Relaxed crystal structures

KNaNbOF5 (P4/nmm), relaxed in r2SCAN+rVV10:
{"group": "P4/nmm", "origin": 2, "cell": {"a": 5.875, "c": 8.467}, "sites": [["K", "2a", 0.75, 0.25, 0], ["Na", "2c", 0.25, 0.25, 0.2654], ["Nb", "2c", 0.25, 0.25, 0.7356], ["O", "2c", 0.25, 0.25, 0.532], ["F", "2c", 0.25, 0.25, 0.991], ["F", "8j", 0.0178, 0.0178, 0.7754]]}

Na2LiSb (P4/nmm), relaxed in r2SCAN+rVV10:
{"group": "P4/nmm", "origin": 2, "cell": {"a": 4.946, "c": 7.403}, "sites": [["Li", "2a", 0.75, 0.25, 0], ["Na", "2b", 0.75, 0.25, 0.5], ["Na", "2c", 0.25, 0.25, 0.7851], ["Sb", "2c", 0.25, 0.25, 0.2257]]}

Na6BiSb (P4/nmm), relaxed in r2SCAN+rVV10:
{"group": "P4/nmm", "origin": 2, "cell": {"a": 5.3, "c": 14.992}, "sites": [["Na", "2a", 0.75, 0.25, 0], ["Na", "2b", 0.75, 0.25, 0.5], ["Na", "4f", 0.75, 0.25, 0.2452], ["Na", "2c", 0.25, 0.25, 0.37], ["Na", "2c", 0.25, 0.25, 0.8797], ["Sb", "2c", 0.25, 0.25, 0.1221], ["Bi", "2c", 0.25, 0.25, 0.628]]}

Na6BiAs (P4/nmm), relaxed in r2SCAN+rVV10:
{"group": "P4/nmm", "origin": 2, "cell": {"a": 5.157, "c": 14.723}, "sites": [["Na", "2a", 0.75, 0.25, 0], ["Na", "2b", 0.75, 0.25, 0.5], ["Na", "4f", 0.75, 0.25, 0.2321], ["Na", "2c", 0.25, 0.25, 0.359], ["Na", "2c", 0.25, 0.25, 0.8911], ["As", "2c", 0.25, 0.25, 0.1142], ["Bi", "2c", 0.25, 0.25, 0.6354]]}

Na5LiSb2 (P4/nmm), relaxed in r2SCAN+rVV10:
{"group": "P4/nmm", "origin": 2, "cell": {"a": 5.063, "c": 15.063}, "sites": [["Li", "2a", 0.75, 0.25, 0], ["Na", "2b", 0.75, 0.25, 0.5], ["Na", "4f", 0.75, 0.25, 0.2398], ["Na", "2c", 0.25, 0.25, 0.3702], ["Na", "2c", 0.25, 0.25, 0.8947], ["Sb", "2c", 0.25, 0.25, 0.1091], ["Sb", "2c", 0.25, 0.25, 0.6301]]}

Na5LiBiAs (P4/nmm), relaxed in r2SCAN+rVV10:
{"group": "P4/nmm", "origin": 2, "cell": {"a": 4.947, "c": 15.1}, "sites": [["Li", "2a", 0.75, 0.25, 0], ["Na", "2b", 0.75, 0.25, 0.5], ["Na", "4f", 0.75, 0.25, 0.2232], ["Na", "2c", 0.25, 0.25, 0.3576], ["Na", "2c", 0.25, 0.25, 0.9044], ["As", "2c", 0.25, 0.25, 0.1011], ["Bi", "2c", 0.25, 0.25, 0.6393]]}

Na5LiBi2 (P4/nmm), relaxed in r2SCAN+rVV10:
{"group": "P4/nmm", "origin": 2, "cell": {"a": 5.161, "c": 15.343}, "sites": [["Li", "2a", 0.75, 0.25, 0], ["Na", "2b", 0.75, 0.25, 0.5], ["Na", "4f", 0.75, 0.25, 0.24], ["Na", "2c", 0.25, 0.25, 0.37], ["Na", "2c", 0.25, 0.25, 0.8944], ["Bi", "2c", 0.25, 0.25, 0.1096], ["Bi", "2c", 0.25, 0.25, 0.6301]]}
